Relaxed crystal structures

Ca4Mn3SbO12 (P-1), relaxed in r2SCAN+U:
{"group": "P-1", "cell": {"a": 5.336, "b": 5.403, "c": 7.62, "alpha": 90.07, "beta": 90.09, "gamma": 89.98}, "sites": [["Ca", "2i", 0.01, 0.5465, 0.7664], ["Ca", "2i", 0.4936, 0.0375, 0.7674], ["Mn", "1a", 0, 0, 0], ["Mn", "1b", 0, 0, 0.5], ["Mn", "1e", 0.5, 0.5, 0], ["Sb", "1h", 0.5, 0.5, 0.5], ["O", "2i", 0.0746, 0.0186, 0.2524], ["O", "2i", 0.1988, 0.2949, 0.5439], ["O", "2i", 0.216, 0.286, 0.964], ["O", "2i", 0.287, 0.7836, 0.9639], ["O", "2i", 0.2958, 0.7991, 0.5446], ["O", "2i", 0.4209, 0.5191, 0.2482]]}

CaMn(CO3)2 (R-3), relaxed in r2SCAN+U:
{"group": "R-3", "cell": {"a": 4.891, "c": 16.289}, "sites": [["Ca", "3a", 0, 0, 0], ["Mn", "3b", 0, 0, 0.5], ["C", "6c", 0, 0, 0.2454], ["O", "18f", 0.0195, 0.2722, 0.2462]]}
